Relaxed surfaces of SrPd3P2 (C2/m)

Miller indices refer to the conventional cell with roughly a = 15.3 Å, b = 4.1 Å, c = 7.5 Å, beta = 114.4°. A slab's termination, or an adsorbate's site, needn't be the most stable one. Unless it was free, the lattice is the bulk crystal's, which may come from another functional.

A (001) slab (8 P, 12 Pd and 4 Sr atoms), relaxed in r2SCAN:
24
Lattice="4.0609 0 0 2.0305 7.6127 0 0 0 27.9976" pbc="T T F"
Sr 2.031 5.433 7.857
P 2.031 0.203 8.38
Pd 2.031 2.387 9.336
P 4.062 3.719 9.392
Pd 4.061 0.409 9.653
Pd 4.061 6.079 10.091
Pd 2.03 4.547 11.151
Pd 4.061 2.69 11.623
P 2.031 6.866 11.721
Pd 2.031 0.635 11.863
P 2.03 2.815 12.926
Sr 4.061 5.215 13.555
Sr 4.061 0.869 14.443
P 2.031 3.27 15.072
Pd 2.03 5.449 16.135
P 4.06 6.832 16.277
Pd 4.061 3.394 16.375
Pd 2.031 1.537 16.847
Pd 4.061 0.006 17.907
Pd 4.061 5.675 18.344
P 4.06 2.366 18.606
Pd 2.03 3.697 18.661
P 2.03 5.881 19.617
Sr 2.03 0.651 20.141

A (20-1) slab (8 P, 12 Pd and 4 Sr atoms), relaxed in r2SCAN:
24
Lattice="4.0609 0 0 2.0305 8.1648 0 0 0 27.9611" pbc="T T F"
Pd 2.03 3.46 8.025
P 4.061 4.224 8.783
Sr 2.03 6.618 9.139
Pd 4.061 1.856 9.335
P 2.03 0.754 9.942
Pd 2.03 3.229 10.688
Pd 4.061 5.034 11.058
P 4.061 7.422 11.61
Sr 4.061 1.604 12.397
Pd 2.03 6.433 12.423
P 2.03 4.05 12.826
Pd 4.061 4.727 13.911
Pd 4.061 7.699 14.05
P 4.061 0.212 15.135
Pd 2.03 5.993 15.538
Sr 2.03 2.658 15.564
P 4.061 5.005 16.351
Pd 4.061 7.393 16.903
Pd 4.061 1.033 17.273
P 4.061 3.508 18.019
Pd 2.03 2.406 18.627
Sr 2.03 5.808 18.822
P 2.03 0.038 19.178
Pd 4.061 0.801 19.936

A (11-2) slab (16 P, 24 Pd and 8 Sr atoms), relaxed in r2SCAN:
48
Lattice="7.8789 0 0 -2.8463 9.781 0 0 0 25.3986" pbc="T T F"
Pd 4.452 8.295 7.905
P 0.193 0.705 8.149
Pd 4.006 5.348 8.348
Pd 0.262 6.591 8.419
Sr 3.109 2.067 8.464
Sr -0.993 3.569 8.52
P 1.37 8.85 8.459
P 5.836 6.668 8.828
Pd -0.935 8.964 8.875
P 1.797 4.865 9.01
Pd 5.993 0.501 9.268
Pd 2.555 7.253 9.689
Pd 0.71 1.212 10.446
P 1.333 3.532 10.745
Pd 4.998 8.071 10.778
P 5.259 2.069 10.887
Pd 1.086 9.366 10.852
Sr 4.221 4.932 11.29
Sr -0.014 6.392 11.386
Pd 3.039 2.045 11.755
P -1.093 9.357 11.781
Pd -0.764 3.242 11.922
P 2.858 7.818 11.93
Pd 6.352 0.304 12.264
Pd 1.727 4.083 13.135
Pd 0.964 1.145 13.477
P 2.375 6.35 13.469
Pd 5.04 2.342 13.643
P 6.326 4.811 13.617
Sr 5.246 7.776 14.013
Sr 1.012 9.236 14.109
P 2.82 2.318 14.511
Pd 4.146 4.802 14.546
Pd 0.235 6.097 14.62
P 6.746 0.855 14.654
Pd -0.509 3.175 14.953
Pd 2.678 6.915 15.709
Pd 2.086 3.887 16.131
P 3.436 9.303 16.388
Pd 6.168 5.204 16.523
P -0.604 7.5 16.571
Sr 1.193 0.818 16.879
Sr 4.97 2.321 16.935
P 3.863 5.318 16.94
Pd 4.971 7.577 16.98
Pd 1.227 8.821 17.051
P 0.007 3.682 17.25
Pd 0.781 5.873 17.493

A (31-2) slab (16 P, 24 Pd and 8 Sr atoms), relaxed in r2SCAN:
48
Lattice="8.4135 0 0 2.6655 9.3784 0 0 0 24.9129" pbc="T T F"
P 3.451 5.345 7.723
Sr 3.107 2.263 7.827
Pd 9.536 4.849 7.863
P 8.277 6.959 7.988
Pd 2.142 7.343 8.316
Pd 8.248 9.291 8.409
Sr 5.28 7.748 8.741
Pd 8.418 0.716 8.842
Pd 6.235 2.615 8.88
P 8.568 3.032 9.01
Pd 7.174 5.223 9.105
P 4.85 4.522 9.183
P 4.278 0.668 10.185
Pd 8.519 7.394 10.382
P 2.451 8.343 10.425
Sr 2.115 5.117 10.687
Pd 4.48 2.922 10.979
Pd 6.553 0.675 11.085
Pd 5.416 5.664 11.249
Pd 7.503 3.49 11.359
Sr 1.509 1.376 11.488
Pd 6.32 8.321 11.722
P 3.982 7.517 11.795
P 7.713 5.835 11.925
P 3.366 3.543 12.987
P 7.097 1.861 13.118
Pd 4.759 1.057 13.191
Sr 9.57 8.003 13.425
Pd 3.576 5.889 13.554
Pd 5.663 3.714 13.664
Pd 4.526 8.704 13.827
Pd 6.599 6.456 13.934
Sr 8.964 4.262 14.226
P 8.628 1.035 14.487
Pd 2.56 1.985 14.531
P 6.801 8.71 14.728
P 6.229 4.857 15.729
Pd 3.905 4.155 15.808
P 2.511 6.346 15.903
Pd 4.844 6.764 16.033
Pd 2.661 8.662 16.071
Sr 5.799 1.631 16.172
Pd 2.831 0.087 16.503
Pd 8.937 2.035 16.597
P 2.802 2.42 16.925
Pd 1.543 4.529 17.05
Sr 7.972 7.115 17.085
P 7.628 4.033 17.19
